Relaxed surfaces of PtSi2 (Pa-3)

Miller indices refer to the conventional cell with roughly a = 5.8 Å. A slab's termination, or an adsorbate's site, needn't be the most stable one. Unless it was free, the lattice is the bulk crystal's, which may come from another functional.

A (110) slab (8 Pt and 16 Si atoms), relaxed in RPBE:
24
Lattice="5.9382 0 0 0 8.3979 0 0 0 22.4867" pbc="T T F"
Si 0.726 1.285 7.692
Si 0.978 7.376 7.763
Pt 3.035 6.301 8.192
Pt 2.817 2.275 8.387
Si 5.312 6.069 8.826
Si 5.085 2.249 9.139
Si 2.237 4.369 9.304
Pt 5.921 0.002 10.022
Pt 0.022 4.238 10.246
Si 3.576 7.502 10.224
Si 2.221 1.031 10.361
Si 3.682 4.085 11.192
Si 0.713 6.412 11.295
Si 5.19 1.069 12.126
Pt 2.991 6.259 12.241
Si 0.607 2.995 12.262
Pt 2.952 2.098 12.465
Si 5.206 6.128 13.183
Si 2.116 8.248 13.348
Si 2.343 4.428 13.661
Pt 5.786 8.222 14.1
Pt 0.066 4.196 14.294
Si 3.947 3.121 14.724
Si 3.695 0.814 14.794

A (110) slab with CO added as an adsorbate (1 C, 1 O, 8 Pt and 16 Si atoms), relaxed in RPBE with the first 13 atoms held:
26
Lattice="5.9382 0 0 0 8.3979 0 0 0 22.4867" pbc="T T F"
Si 0.726 1.285 6.442
Si 0.978 7.376 6.513
Pt 3.035 6.301 6.942
Pt 2.817 2.275 7.137
Si 5.312 6.069 7.576
Si 5.085 2.249 7.889
Si 2.237 4.369 8.054
Pt 5.921 0.002 8.772
Pt 0.022 4.238 8.996
Si 3.576 7.502 8.974
Si 2.221 1.031 9.111
Si 3.682 4.085 9.942
Si 0.713 6.412 10.045
Si 5.082 1.2 10.751
Si 0.617 2.987 11.056
Pt 2.987 6.319 11.073
Pt 2.873 2.093 11.181
Si 5.141 5.245 11.591
Pt 5.501 7.62 12.02
Si 1.869 8.28 12.04
Si 2.471 4.364 12.511
Si 3.826 0.483 13.244
Si 4.064 2.847 13.343
Pt 0.231 3.976 13.341
C 0.416 4.471 15.207
O 0.493 4.791 16.316

A (110) slab (8 Pt and 16 Si atoms), relaxed in RPBE with the first 13 atoms held:
24
Lattice="5.9382 0 0 0 8.3979 0 0 0 22.4867" pbc="T T F"
Si 0.726 1.285 6.442
Si 0.978 7.376 6.513
Pt 3.035 6.301 6.942
Pt 2.817 2.275 7.137
Si 5.312 6.069 7.576
Si 5.085 2.249 7.889
Si 2.237 4.369 8.054
Pt 5.921 0.002 8.772
Pt 0.022 4.238 8.996
Si 3.576 7.502 8.974
Si 2.221 1.031 9.111
Si 3.682 4.085 9.942
Si 0.713 6.412 10.045
Si 5.087 1.154 10.746
Si 0.653 2.911 10.985
Pt 2.965 6.332 11.078
Pt 2.897 2.091 11.195
Si 5.106 5.28 11.573
Pt 5.488 7.62 12.088
Si 1.851 8.279 12.082
Si 2.431 4.365 12.514
Pt 0.157 3.897 13.118
Si 3.801 0.527 13.243
Si 3.994 2.886 13.484
